Relaxed point defects in BiCuTe2 (Pnma)

Each is one defect in a periodic cell, named by the atoms that it adds and removes. Nearby atoms may have rearranged, and its site needn't be the most stable one. Unless it was free, the lattice is the bulk crystal's, which may come from another functional.

One interstitial H atom (Bi16Cu16HTe32, charge +1), loosely relaxed in r2SCAN:
65
Lattice="7.0125 -8.7533 0 7.0125 8.7533 0 0 0 15.8848" pbc="T T T"
Bi 8.698 -3.161 0.844
Bi 1.671 1.087 0.861
Bi 8.658 1.136 0.908
Bi 8.653 5.496 0.909
Te 4.487 -3.284 1.59
Te 4.5 1.102 1.579
Te 11.503 1.1 1.59
Te 4.504 5.487 1.584
Cu 5.246 -5.469 2.74
Te 7.806 -5.421 2.697
Cu 5.274 -1.094 2.7
Cu 12.277 -1.084 2.732
Cu 5.284 3.287 2.696
Te 7.833 -1.064 2.813
Te 7.838 3.302 2.816
Te 7.827 7.686 2.816
H 7.764 -6.611 5.048
Cu 8.814 -5.346 5.044
Te 4.329 -1.11 5.134
Te 4.346 3.273 5.131
Cu 1.764 -1.128 5.227
Cu 8.762 -1.101 5.247
Te 11.325 -1.113 5.156
Te 11.326 3.258 5.159
Cu 8.757 3.28 5.251
Te 7.986 -3.295 6.383
Te 0.948 1.024 6.396
Te 7.957 1.09 6.377
Te 7.989 5.462 6.397
Bi 5.141 -3.298 7.056
Bi 5.11 1.061 7.074
Bi 12.075 1.059 7.08
Bi 5.141 5.446 7.083
Bi 8.872 -1.096 8.843
Bi 8.887 3.224 8.838
Bi 8.903 -5.43 8.896
Bi 1.959 -1.239 8.971
Te 6.049 -5.46 9.53
Te 6.026 -1.093 9.534
Te 13.108 -1.091 9.515
Te 6.047 3.274 9.531
Cu 12.295 1.089 10.65
Cu 5.276 5.473 10.643
Cu 5.275 -3.284 10.696
Cu 5.265 1.095 10.69
Te 2.721 -3.376 10.827
Te 9.725 -3.268 10.768
Te 2.711 1.078 10.766
Te 9.731 1.058 10.764
Te 6.209 -7.648 13.081
Te 6.235 -3.269 13.103
Te 6.217 1.1 13.101
Te 6.206 5.484 13.084
Cu 8.794 -3.28 13.2
Cu 1.757 1.098 13.183
Cu 8.773 1.095 13.183
Cu 8.758 5.47 13.229
Te 9.57 -5.477 14.322
Te 2.555 -1.084 14.319
Te 9.586 -1.087 14.316
Te 9.565 3.269 14.33
Bi 5.403 -5.463 15.009
Bi 5.403 -1.081 15.009
Bi 12.438 -1.081 15.003
Bi 5.401 3.292 15.007

One interstitial H atom (Bi16Cu16HTe32, charge -1), loosely relaxed in r2SCAN:
65
Lattice="7.0125 -8.7533 0 7.0125 8.7533 0 0 0 15.8848" pbc="T T T"
H 6.796 5.504 0.547
Bi 1.634 1.121 0.937
Bi 8.649 1.146 0.939
Bi 8.705 5.511 0.999
Bi 8.43 -3.239 1.054
Te 4.998 -3.255 1.436
Te 4.51 1.077 1.538
Te 11.526 1.148 1.543
Te 4.453 5.493 1.454
Cu 12.265 -1.086 2.643
Cu 5.252 3.297 2.629
Cu 5.37 -5.494 2.759
Cu 5.356 -1.024 2.776
Te 7.808 3.309 2.845
Te 7.81 7.7 2.845
Te 7.917 -5.53 2.926
Te 7.908 -0.965 2.928
Te 4.311 -1.082 5.125
Te 11.389 -1.076 5.103
Te 4.385 3.314 5.096
Te 11.329 3.321 5.112
Cu 1.752 -1.092 5.242
Cu 8.773 3.29 5.243
Cu 8.862 -5.468 5.337
Cu 8.854 -1.075 5.338
Te 8.013 -3.268 6.397
Te 1.006 1.095 6.41
Te 8.015 1.12 6.411
Te 8.017 5.478 6.399
Bi 5.149 -3.256 7.037
Bi 5.152 1.126 7.024
Bi 12.166 1.124 7.021
Bi 5.164 5.496 7.032
Bi 8.872 -5.466 8.867
Bi 1.857 -1.09 8.851
Bi 8.872 -1.09 8.859
Bi 8.868 3.286 8.858
Te 6.006 -5.457 9.494
Te 6.01 -1.073 9.492
Te 13.02 -1.083 9.477
Te 6.003 3.305 9.486
Cu 5.216 -3.263 10.636
Cu 5.231 1.116 10.634
Cu 12.245 1.104 10.63
Cu 5.208 5.492 10.633
Te 2.658 -3.271 10.778
Te 9.668 -3.268 10.777
Te 2.673 1.099 10.77
Te 9.688 1.104 10.766
Te 6.157 -3.274 13.037
Te 6.122 5.479 13.041
Te 6.154 1.133 13.052
Te 13.156 1.068 13.051
Cu 8.709 -3.257 13.198
Cu 1.693 1.12 13.188
Cu 8.716 1.117 13.184
Cu 8.672 5.478 13.182
Te 9.455 -5.452 14.342
Te 2.437 -1.091 14.323
Te 9.452 -1.07 14.345
Te 9.461 3.308 14.335
Bi 5.32 -5.443 14.954
Bi 5.312 -1.112 14.958
Bi 12.312 -1.12 14.974
Bi 5.306 3.311 14.964

Sb in place of one Te atom (Bi16Cu16SbTe31, charge -1), relaxed in r2SCAN:
64
Lattice="7.0125 -8.7533 0 7.0125 8.7533 0 0 0 15.8848" pbc="T T T"
Bi 8.644 -3.282 0.875
Bi 1.602 1.095 0.906
Bi 8.638 1.094 0.85
Bi 8.641 5.474 0.872
Te 4.472 -3.281 1.573
Te 4.456 1.093 1.571
Te 11.489 1.092 1.559
Te 4.473 5.467 1.578
Cu 5.253 -5.471 2.708
Cu 5.255 -1.091 2.718
Cu 12.269 -1.095 2.709
Cu 5.253 3.276 2.723
Te 7.814 -5.458 2.81
Te 7.821 -1.075 2.781
Te 7.819 3.26 2.782
Te 7.817 7.646 2.807
Te 4.302 -1.075 5.14
Te 11.319 -1.101 5.126
Te 4.305 3.255 5.145
Te 11.32 3.279 5.127
Cu 8.755 -5.47 5.24
Cu 1.741 -1.101 5.24
Cu 8.757 -1.091 5.208
Cu 8.756 3.276 5.21
Te 7.97 -3.258 6.32
Te 0.957 1.091 6.35
Te 7.966 5.442 6.322
Te 7.992 1.092 6.367
Bi 5.143 -3.279 7.031
Bi 5.142 5.462 7.031
Bi 5.144 1.088 7.092
Bi 12.146 1.089 7.054
Bi 8.924 -1.144 8.802
Bi 8.923 3.314 8.805
Bi 8.938 -5.604 8.941
Bi 1.929 -0.976 8.949
Te 6.04 -5.474 9.494
Te 6.079 -1.101 9.516
Te 13.054 -1.091 9.499
Te 6.078 3.282 9.515
Cu 5.262 -3.287 10.643
Cu 5.307 1.092 10.631
Cu 12.257 1.095 10.632
Cu 5.266 5.471 10.642
Te 2.704 -3.268 10.75
Te 9.72 -3.316 10.75
Te 9.694 1.086 10.735
Sb 2.763 1.086 10.84
Te 6.209 -7.66 13.052
Te 6.207 -3.276 13.072
Te 6.21 1.09 13.102
Te 6.211 5.461 13.073
Cu 8.768 -3.286 13.159
Cu 1.753 1.095 13.187
Cu 8.774 1.096 13.165
Cu 8.771 5.476 13.167
Te 9.536 -5.464 14.332
Te 2.528 -1.1 14.333
Te 9.562 -1.102 14.293
Te 9.562 3.289 14.297
Bi 5.394 -5.481 14.973
Bi 5.375 -1.102 15.007
Bi 12.407 -1.087 14.97
Bi 5.375 3.286 15.007

Sb in place of one Te atom (Bi16Cu16SbTe31, charge +1), relaxed in r2SCAN:
64
Lattice="7.0125 -8.7533 0 7.0125 8.7533 0 0 0 15.8848" pbc="T T T"
Bi 8.651 -3.269 0.905
Bi 1.618 1.098 0.93
Bi 8.664 1.102 0.858
Bi 8.648 5.469 0.907
Te 4.487 -3.274 1.576
Te 4.478 1.103 1.574
Te 11.514 1.1 1.557
Te 4.491 5.478 1.577
Cu 5.271 -5.465 2.696
Cu 5.259 -1.085 2.707
Cu 12.28 -1.086 2.702
Cu 5.253 3.288 2.717
Te 7.833 -5.449 2.82
Te 7.825 -1.06 2.78
Te 7.82 3.268 2.788
Te 7.831 7.656 2.824
Te 4.321 -1.067 5.131
Te 11.327 -1.078 5.123
Te 4.32 3.288 5.141
Te 11.328 3.288 5.118
Cu 8.77 -5.461 5.248
Cu 1.76 -1.085 5.249
Cu 8.761 -1.086 5.198
Cu 8.763 3.283 5.203
Te 8.001 -3.25 6.335
Te 8.007 5.455 6.334
Te 0.988 1.105 6.369
Te 8.001 1.099 6.358
Bi 5.155 -3.27 7.01
Bi 12.161 1.107 7.032
Bi 5.163 5.488 7.021
Bi 5.146 1.107 7.058
Bi 8.844 -1.089 8.815
Bi 8.854 3.352 8.823
Bi 8.856 -5.534 9.004
Bi 1.853 -0.955 9.002
Te 6.011 -1.072 9.53
Te 6.015 3.278 9.53
Te 5.982 -5.465 9.562
Te 13.006 -1.068 9.554
Cu 5.252 5.472 10.646
Cu 5.243 -3.255 10.665
Cu 5.267 1.102 10.685
Te 9.645 1.124 10.728
Cu 12.186 1.105 10.668
Te 9.71 -3.252 10.75
Te 2.691 -3.242 10.755
Sb 2.746 1.133 10.863
Te 6.217 -7.652 13.052
Te 6.221 -3.264 13.066
Te 6.228 1.099 13.1
Te 6.218 5.465 13.061
Cu 8.775 -3.281 13.164
Cu 1.741 1.105 13.224
Cu 8.775 1.1 13.183
Cu 8.77 5.475 13.173
Te 9.556 -5.455 14.273
Te 2.543 -1.092 14.264
Te 9.572 -1.095 14.26
Te 9.573 3.296 14.265
Bi 5.39 -5.458 14.969
Bi 5.375 -1.094 14.991
Bi 12.404 -1.094 14.968
Bi 5.378 3.294 14.99

Sb in place of one Te atom (Bi16Cu16SbTe31, atomic moments summing to 0.7 μB), relaxed in r2SCAN:
64
Lattice="7.0125 -8.7533 0 7.0125 8.7533 0 0 0 15.8848" pbc="T T T"
Bi 8.651 1.093 0.849
Bi 8.644 -3.28 0.89
Bi 1.601 1.093 0.922
Bi 8.641 5.464 0.889
Te 4.479 -3.28 1.576
Te 4.461 1.093 1.575
Te 11.501 1.092 1.556
Te 4.481 5.468 1.579
Cu 5.257 -5.473 2.705
Cu 5.257 -1.091 2.717
Cu 12.274 -1.094 2.706
Cu 5.254 3.278 2.72
Te 7.819 -5.459 2.815
Te 7.823 -1.071 2.78
Te 7.821 3.255 2.782
Te 7.824 7.641 2.814
Te 4.314 -1.077 5.141
Te 11.324 -1.097 5.124
Te 4.317 3.259 5.144
Te 11.325 3.275 5.125
Cu 8.766 -5.47 5.24
Cu 1.751 -1.097 5.242
Cu 8.76 -1.089 5.201
Cu 8.76 3.277 5.202
Te 7.987 -3.256 6.323
Te 7.986 5.443 6.326
Te 0.975 1.094 6.357
Te 8 1.094 6.363
Bi 5.15 -3.283 7.022
Bi 12.153 1.088 7.039
Bi 5.149 5.465 7.023
Bi 5.15 1.089 7.079
Bi 8.893 -1.135 8.807
Bi 8.896 3.315 8.808
Bi 8.903 -5.588 8.973
Bi 1.894 -0.986 8.976
Te 6.019 -5.475 9.524
Te 6.055 -1.096 9.523
Te 13.035 -1.098 9.523
Te 6.058 3.279 9.519
Cu 5.294 1.094 10.64
Cu 12.239 1.09 10.632
Te 2.705 -3.272 10.749
Cu 5.26 -3.28 10.652
Te 9.719 -3.305 10.747
Te 9.686 1.091 10.727
Cu 5.262 5.463 10.652
Sb 2.764 1.091 10.845
Te 6.209 -7.661 13.045
Te 6.215 -3.272 13.071
Te 6.218 1.092 13.093
Te 6.217 5.455 13.071
Cu 8.773 -3.284 13.157
Cu 1.742 1.091 13.192
Cu 8.775 1.094 13.167
Cu 8.774 5.468 13.161
Te 9.543 -5.469 14.29
Te 2.532 -1.104 14.292
Te 9.568 -1.102 14.275
Te 9.566 3.285 14.279
Bi 5.389 -5.473 14.971
Bi 5.373 -1.099 15
Bi 12.405 -1.095 14.97
Bi 5.372 3.283 15.001

Pb in place of one Bi atom (Bi15Cu16PbTe32, charge -1), relaxed in r2SCAN:
64
Lattice="7.0125 -8.7533 0 7.0125 8.7533 0 0 0 15.8848" pbc="T T T"
Pb 1.468 1.098 0.757
Bi 8.622 -3.333 0.934
Bi 8.663 1.1 0.889
Bi 8.615 5.532 0.937
Te 4.394 1.097 1.51
Te 4.466 -3.266 1.585
Te 11.5 1.102 1.589
Te 4.472 5.462 1.585
Cu 5.265 -5.447 2.714
Cu 12.275 -1.104 2.711
Cu 5.26 -1.047 2.681
Cu 5.261 3.241 2.682
Te 7.816 -5.45 2.833
Te 7.822 -1.091 2.794
Te 7.822 3.287 2.799
Te 7.814 7.65 2.836
Te 4.316 -1.089 5.122
Te 11.32 -1.096 5.142
Te 4.316 3.277 5.118
Te 11.323 3.283 5.146
Cu 8.766 -5.453 5.242
Cu 1.753 -1.112 5.245
Cu 8.759 -1.095 5.214
Cu 8.761 3.286 5.218
Te 7.99 -3.265 6.39
Te 0.98 1.096 6.367
Te 7.975 1.095 6.352
Te 7.987 5.456 6.392
Bi 5.138 -3.265 7.044
Bi 5.131 1.092 7.031
Bi 5.135 5.45 7.043
Bi 12.161 1.091 7.06
Bi 8.904 -5.471 8.824
Bi 1.888 -1.092 8.824
Bi 8.892 -1.084 8.816
Bi 8.893 3.276 8.815
Te 6.054 -5.466 9.511
Te 6.046 -1.095 9.522
Te 13.064 -1.096 9.514
Te 6.047 3.282 9.519
Te 2.701 -3.296 10.724
Cu 5.266 -3.284 10.666
Te 9.715 -3.265 10.726
Te 2.702 1.095 10.743
Cu 5.268 1.094 10.657
Te 9.716 1.096 10.75
Cu 12.28 1.096 10.657
Cu 5.267 5.471 10.664
Te 6.207 -7.654 13.084
Te 6.216 -3.266 13.088
Te 6.216 1.097 13.082
Te 6.215 5.471 13.086
Cu 8.777 5.471 13.149
Cu 8.78 -3.277 13.151
Cu 1.763 1.096 13.184
Cu 8.782 1.095 13.18
Te 9.573 -5.448 14.262
Te 2.558 -1.114 14.263
Te 9.556 -1.094 14.302
Te 9.551 3.289 14.299
Bi 5.381 -5.448 14.991
Bi 12.399 -1.102 14.992
Bi 5.372 -1.048 15.035
Bi 5.378 3.25 15.034

Ni in place of one Cu atom (Bi16Cu15NiTe32, charge -1), relaxed in r2SCAN:
64
Lattice="7.0125 -8.7533 0 7.0125 8.7533 0 0 0 15.8848" pbc="T T T"
Bi 1.688 1.094 0.536
Bi 8.634 -3.336 0.903
Bi 8.621 1.094 0.928
Bi 8.634 5.529 0.903
Te 4.524 1.096 1.44
Te 4.477 -3.261 1.561
Te 11.474 1.096 1.594
Te 4.477 5.448 1.56
Te 7.831 -5.529 2.74
Cu 5.274 -5.442 2.694
Cu 5.26 -1.064 2.68
Cu 12.288 -1.122 2.691
Cu 5.263 3.253 2.681
Te 7.834 7.72 2.742
Te 7.824 -1.128 2.806
Te 7.826 3.318 2.808
Te 4.299 -1.107 5.098
Te 11.33 -1.083 5.125
Te 4.301 3.298 5.098
Te 11.326 3.273 5.127
Cu 8.736 -5.468 5.178
Cu 1.722 -1.096 5.18
Cu 8.759 -1.113 5.226
Cu 8.757 3.307 5.229
Te 7.957 1.096 6.325
Te 8.005 -3.299 6.39
Te 0.987 1.095 6.358
Te 8.003 5.491 6.396
Bi 5.156 -3.289 7.034
Bi 5.106 1.095 6.984
Bi 12.168 1.096 7.039
Bi 5.155 5.479 7.035
Bi 8.826 -1.076 8.811
Bi 8.828 3.258 8.812
Bi 8.949 -5.564 8.923
Bi 1.934 -1.003 8.921
Te 6.085 -5.483 9.5
Te 5.975 -1.071 9.512
Te 13.096 -1.08 9.498
Te 5.975 3.26 9.51
Cu 5.285 -3.3 10.628
Cu 5.287 5.488 10.628
Te 2.714 -3.323 10.703
Te 9.73 -3.245 10.705
Cu 5.105 1.096 10.691
Te 9.795 1.088 10.716
Cu 12.376 1.095 10.698
Te 2.56 1.091 11.008
Te 6.236 1.094 13.027
Te 6.308 -7.652 13.137
Te 6.218 -3.337 13.055
Cu 8.775 -3.238 13.105
Cu 8.795 1.093 13.101
Cu 8.774 5.426 13.104
Te 6.217 5.526 13.055
Ni 1.771 1.095 13.573
Te 9.628 -5.406 14.242
Te 2.615 -1.158 14.238
Te 9.502 -1.073 14.319
Te 9.5 3.261 14.318
Bi 5.341 -5.494 14.992
Bi 5.486 -1.1 14.962
Bi 12.356 -1.065 14.99
Bi 5.485 3.291 14.961

Ni in place of one Cu atom (Bi16Cu15NiTe32, atomic moments summing to 0.9 μB), relaxed in r2SCAN:
64
Lattice="7.0125 -8.7533 0 7.0125 8.7533 0 0 0 15.8848" pbc="T T T"
Bi 1.667 1.094 0.781
Bi 8.644 -3.287 0.897
Bi 8.655 1.095 0.893
Bi 8.645 5.476 0.895
Te 4.495 1.098 1.516
Te 4.481 -3.274 1.552
Te 11.502 1.098 1.57
Te 4.48 5.466 1.555
Cu 5.278 -5.457 2.691
Cu 5.25 -1.089 2.685
Cu 12.29 -1.102 2.689
Cu 5.255 3.283 2.689
Te 7.841 -5.494 2.767
Te 7.817 -1.104 2.795
Te 7.82 3.294 2.798
Te 7.841 7.682 2.763
Te 4.313 -1.093 5.115
Te 11.328 -1.098 5.115
Te 4.312 3.284 5.116
Te 11.328 3.29 5.115
Cu 8.753 -5.48 5.209
Cu 1.741 -1.085 5.205
Cu 8.759 -1.116 5.218
Cu 8.76 3.305 5.22
Te 7.985 1.095 6.34
Te 7.997 -3.3 6.38
Te 0.967 1.094 6.366
Te 7.998 5.49 6.379
Bi 5.141 -3.278 7.024
Bi 5.136 1.097 7.015
Bi 12.139 1.096 7.022
Bi 5.141 5.467 7.023
Bi 8.843 -1.086 8.832
Bi 8.848 3.276 8.835
Bi 8.887 -5.506 8.905
Bi 1.872 -1.061 8.902
Te 6.034 -5.473 9.521
Te 5.996 -1.08 9.514
Te 13.045 -1.091 9.52
Te 5.998 3.272 9.514
Te 2.704 -3.297 10.734
Cu 5.271 -3.282 10.657
Te 9.715 -3.264 10.733
Cu 5.205 1.098 10.691
Te 9.735 1.094 10.731
Cu 12.303 1.095 10.677
Cu 5.27 5.472 10.657
Te 2.647 1.093 10.897
Te 6.292 -7.655 13.081
Te 6.231 -3.289 13.07
Te 6.237 1.097 13.066
Te 6.228 5.483 13.071
Cu 8.794 -3.264 13.156
Cu 8.795 1.092 13.151
Cu 8.791 5.452 13.158
Ni 1.791 1.093 13.316
Te 9.607 -5.467 14.236
Te 2.599 -1.099 14.234
Te 9.556 -1.084 14.309
Te 9.554 3.272 14.307
Bi 5.39 -5.472 14.967
Bi 5.45 -1.09 14.985
Bi 12.405 -1.085 14.967
Bi 5.447 3.285 14.986

One Te vacancy (Bi16Cu16Te31), relaxed in r2SCAN+D4:
63
Lattice="6.9652 -8.7157 0 0 17.4314 0 0 0 15.7408" pbc="T T T"
Bi 1.582 1.117 0.906
Bi 1.564 9.801 0.869
Bi 1.569 14.122 0.883
Bi 1.574 5.363 0.99
Te 4.39 -3.267 1.587
Te 4.405 1.109 1.595
Te 4.394 5.388 1.635
Te 4.37 9.816 1.608
Cu 5.179 -5.43 2.727
Cu 5.198 -1.087 2.68
Cu 5.083 7.595 2.738
Te 0.778 7.624 2.79
Te 0.714 11.971 2.824
Te 0.684 16.354 2.754
Cu 5.101 3.239 2.902
Te 0.751 3.166 2.964
Cu 1.873 -1.512 4.91
Te 4.276 -5.294 5.147
Te 4.276 -0.909 5.093
Te 3.964 3.292 5.231
Cu 1.788 7.669 5.172
Te 4.333 7.877 5.167
Cu 1.717 11.964 5.209
Cu 1.289 2.934 5.612
Te 0.896 5.503 6.282
Te 0.908 9.818 6.334
Te 0.888 14.14 6.347
Bi 6.003 -7.124 6.689
Bi 5.051 -3.009 7.009
Bi 5.003 5.677 6.964
Bi 5.065 1.284 7.126
Bi 1.838 3.227 8.529
Bi 1.971 7.599 8.746
Bi 1.948 11.883 8.705
Bi 1.954 -1.131 8.76
Te 6.043 -5.509 9.385
Te 6.093 7.667 9.389
Te 6.119 -1.096 9.495
Te 6.108 3.283 9.479
Te 2.749 -3.294 10.625
Cu 5.288 -3.265 10.565
Te 2.724 1.111 10.592
Cu 5.274 1.105 10.563
Te 2.792 5.409 10.584
Cu 5.329 5.511 10.554
Cu 5.298 9.788 10.61
Te 2.756 9.783 10.686
Te 6.221 -7.672 13.008
Te 6.224 -3.344 12.954
Cu 1.814 1.092 13.017
Te 6.191 1.062 12.985
Cu 1.816 5.419 12.963
Te 6.2 5.437 12.986
Cu 1.785 14.188 13.023
Cu 1.776 9.772 13.073
Te 2.551 11.989 14.136
Te 2.556 -1.081 14.181
Te 2.566 3.267 14.163
Te 2.515 7.575 14.199
Bi 5.366 -5.493 14.895
Bi 5.373 -1.143 14.864
Bi 5.373 3.236 14.895
Bi 5.341 7.579 14.909

One Te vacancy (Bi16Cu16Te31), loosely relaxed in r2SCAN+rVV10:
63
Lattice="6.9492 -8.7076 0 6.9492 8.7076 0 0 0 15.6979" pbc="T T T"
Bi 8.506 -3.273 0.832
Bi 1.592 1.093 0.794
Bi 8.486 1.093 0.816
Bi 8.506 5.45 0.832
Te 4.368 -3.254 1.596
Te 4.396 1.088 1.585
Te 11.312 1.088 1.558
Te 4.368 5.428 1.595
Te 7.638 -5.483 2.743
Cu 5.092 -5.443 2.734
Cu 5.142 -1.088 2.743
Cu 12.041 -1.089 2.733
Cu 5.142 3.263 2.743
Te 7.637 7.665 2.733
Te 7.69 -1.09 2.751
Te 7.69 3.27 2.757
Cu 8.776 -4.944 4.879
Cu 1.829 -1.59 4.863
Te 4.242 -1.064 5.146
Cu 8.611 -1.103 5.136
Te 11.165 -1.048 5.13
Te 4.24 3.228 5.144
Te 11.165 3.216 5.13
Cu 8.612 3.275 5.141
Te 7.866 1.084 6.328
Te 7.836 -3.218 6.391
Te 7.846 5.398 6.388
Bi 4.968 -3.301 6.992
Bi 12.208 1.083 7.035
Bi 4.973 5.466 6.99
Bi 5.057 1.08 7.191
Bi 8.813 -5.472 8.658
Bi 1.867 -1.064 8.666
Bi 8.97 -0.959 8.661
Bi 8.969 3.132 8.664
Te 6.013 -5.471 9.423
Te 6.117 -1.085 9.418
Te 12.964 -1.065 9.426
Te 6.117 3.259 9.415
Cu 5.291 -3.252 10.504
Te 9.691 -3.293 10.511
Te 2.738 -3.245 10.519
Cu 5.269 1.088 10.5
Cu 5.293 5.421 10.505
Te 2.708 1.089 10.634
Cu 12.205 1.088 10.599
Te 9.656 1.087 10.741
Te 6.177 -3.267 12.931
Cu 8.735 -3.31 12.893
Te 6.177 5.444 12.933
Cu 8.734 5.486 12.903
Te 6.195 -7.62 12.998
Cu 1.81 1.087 13.049
Te 6.127 1.092 12.955
Cu 8.674 1.087 13.137
Te 9.509 -5.421 14.149
Te 9.484 -1.148 14.106
Te 9.483 3.322 14.105
Te 2.561 -1.11 14.152
Bi 5.365 -5.429 14.879
Bi 5.385 -1.097 14.884
Bi 12.314 -1.102 14.88
Bi 5.384 3.278 14.883

One Te vacancy (Bi16Cu16Te31, charge +2), loosely relaxed in r2SCAN+rVV10:
63
Lattice="6.9492 -8.7076 0 6.9492 8.7076 0 0 0 15.6979" pbc="T T T"
Bi 8.543 -3.283 0.759
Bi 8.543 5.462 0.758
Bi 1.574 1.09 0.918
Bi 8.534 1.09 0.863
Te 4.393 -3.267 1.579
Te 4.412 1.089 1.58
Te 11.35 1.088 1.59
Te 4.395 5.444 1.583
Cu 5.176 -5.441 2.704
Te 7.719 -5.405 2.738
Cu 5.185 -1.089 2.696
Cu 12.125 -1.089 2.705
Cu 5.18 3.265 2.705
Te 7.72 7.582 2.737
Te 7.73 -1.122 2.755
Te 7.725 3.3 2.756
Cu 8.648 -5.431 5.133
Cu 1.699 -1.111 5.129
Te 4.254 -1.13 5.082
Cu 8.658 -1.028 5.123
Te 11.196 -1.048 5.105
Cu 8.659 3.203 5.121
Te 11.198 3.22 5.104
Te 4.255 3.3 5.092
Te 7.843 -3.242 6.245
Te 0.919 1.082 6.232
Te 7.786 1.088 6.262
Te 7.849 5.413 6.255
Bi 4.984 -3.323 7.024
Bi 4.954 1.083 7.014
Bi 4.985 5.495 7.026
Bi 12.03 1.085 7.076
Bi 8.79 -5.2 8.406
Bi 1.844 -1.339 8.418
Bi 8.751 -0.982 8.703
Bi 8.755 3.147 8.703
Te 6.097 -5.422 9.414
Te 5.898 -1.107 9.41
Te 5.9 3.275 9.411
Te 6.094 7.588 9.418
Te 2.689 -3.329 10.499
Te 9.636 -3.213 10.495
Cu 12.273 1.085 10.5
Cu 5.24 -3.306 10.585
Cu 5.826 1.085 10.608
Te 9.705 1.084 10.632
Cu 5.238 5.471 10.587
Te 6.154 -7.617 12.946
Cu 8.726 -3.203 12.882
Cu 8.724 5.377 12.884
Te 6.181 -3.282 12.956
Te 6.212 1.086 13.045
Cu 8.772 1.088 13.049
Te 6.179 5.455 12.958
Cu 1.585 1.088 13.738
Te 9.561 -5.356 14.026
Te 2.61 -1.177 14.025
Te 9.518 -1.101 14.127
Te 9.517 3.275 14.128
Bi 5.381 -5.444 14.889
Bi 5.389 -1.136 14.911
Bi 12.33 -1.085 14.89
Bi 5.392 3.31 14.912

One Te vacancy (Bi16Cu16Te31, charge +2), relaxed in HSE06:
63
Lattice="6.9492 -8.7076 0 6.9492 8.7076 0 0 0 15.6979" pbc="T T T"
Bi 8.575 -3.272 0.807
Bi 8.574 5.462 0.811
Bi 1.605 1.09 0.929
Bi 8.552 1.093 0.92
Te 4.41 -3.28 1.534
Te 4.418 1.075 1.528
Te 11.356 1.076 1.539
Te 4.411 5.43 1.534
Cu 5.207 -5.465 2.642
Cu 5.218 -1.106 2.637
Cu 12.152 -1.105 2.644
Cu 5.217 3.242 2.637
Te 7.771 -5.416 2.726
Te 7.766 7.596 2.73
Te 7.777 -1.125 2.757
Te 7.775 3.308 2.755
Te 4.314 -1.13 5.087
Te 11.257 -1.05 5.105
Te 11.255 3.224 5.1
Te 4.312 3.309 5.087
Cu 8.689 -5.469 5.167
Cu 1.742 -1.101 5.168
Cu 8.701 -1.058 5.179
Cu 8.698 3.203 5.174
Te 7.844 -3.286 6.283
Te 0.958 1.077 6.323
Te 7.795 1.078 6.288
Te 7.844 5.439 6.288
Bi 4.996 -3.324 6.991
Bi 4.989 1.092 6.967
Bi 12.078 1.092 7.016
Bi 4.994 5.5 6.997
Bi 8.744 -5.126 8.461
Bi 1.805 -1.413 8.46
Bi 8.757 -0.981 8.735
Bi 8.749 3.149 8.736
Te 5.921 -1.109 9.34
Te 6.051 -5.41 9.382
Te 13.01 -1.103 9.379
Te 5.916 3.284 9.359
Cu 5.201 -3.273 10.525
Te 9.58 -3.183 10.535
Cu 12.245 1.098 10.488
Te 9.579 5.353 10.536
Cu 5.203 5.479 10.52
Cu 5.779 1.08 10.556
Te 9.658 1.086 10.623
Te 6.125 -7.619 12.964
Te 6.122 -3.275 12.956
Cu 8.682 -3.185 12.988
Te 6.135 1.087 13.029
Cu 8.679 5.391 12.987
Te 6.118 5.453 12.953
Cu 8.707 1.104 13.074
Cu 1.594 1.087 13.682
Te 9.54 -5.353 14.086
Te 2.599 -1.171 14.096
Te 9.502 -1.07 14.183
Te 9.501 3.269 14.18
Bi 5.352 -5.44 14.847
Bi 12.302 -1.091 14.847
Bi 5.369 -1.13 14.872
Bi 5.359 3.306 14.866

One Te vacancy (Bi16Cu16Te31, charge +1, atomic moments summing to 0.6 μB), relaxed in HSE06:
63
Lattice="6.9492 -8.7076 0 6.9492 8.7076 0 0 0 15.6979" pbc="T T T"
Bi 8.564 -3.271 0.808
Bi 8.562 5.454 0.815
Bi 1.607 1.088 0.939
Bi 8.549 1.09 0.918
Te 4.409 -3.282 1.513
Te 4.425 1.072 1.51
Te 11.359 1.072 1.528
Te 4.41 5.426 1.51
Cu 5.21 -5.466 2.636
Cu 5.221 -1.112 2.634
Cu 12.155 -1.112 2.637
Cu 5.219 3.243 2.632
Te 7.771 -5.411 2.736
Te 7.768 7.59 2.74
Te 7.779 -1.135 2.762
Te 7.776 3.309 2.762
Te 4.303 -1.097 5.067
Te 11.261 -1.039 5.08
Te 11.256 3.216 5.076
Te 4.305 3.276 5.067
Cu 8.687 -5.48 5.179
Cu 1.736 -1.094 5.181
Cu 8.716 -1.07 5.19
Cu 8.709 3.205 5.187
Te 7.879 -3.287 6.338
Te 7.825 1.075 6.307
Te 7.882 5.435 6.344
Te 0.97 1.076 6.357
Bi 4.912 -3.307 6.964
Bi 4.994 1.093 6.965
Bi 12.052 1.093 7.015
Bi 4.916 5.486 6.969
Bi 8.818 -5.11 8.469
Bi 1.879 -1.442 8.468
Bi 8.818 -1.008 8.723
Bi 8.81 3.168 8.725
Te 6.072 -5.416 9.342
Te 5.964 -1.12 9.297
Te 5.959 3.294 9.313
Te 6.081 7.598 9.333
Cu 5.228 -3.276 10.498
Cu 5.828 1.081 10.506
Cu 12.285 1.088 10.465
Cu 5.222 5.479 10.494
Te 9.602 -3.177 10.573
Te 9.694 1.08 10.612
Te 9.607 5.339 10.574
Te 6.12 -3.279 12.946
Te 6.113 5.452 12.943
Te 6.123 -7.62 12.955
Cu 8.677 -3.184 12.998
Te 6.129 1.08 12.997
Cu 8.705 1.102 13.044
Cu 8.669 5.382 12.992
Cu 1.591 1.082 13.675
Te 9.541 -5.364 14.078
Te 2.596 -1.169 14.087
Te 9.491 -1.062 14.193
Te 9.487 3.255 14.192
Bi 5.348 -5.441 14.84
Bi 12.3 -1.092 14.84
Bi 5.37 -1.126 14.861
Bi 5.364 3.295 14.855
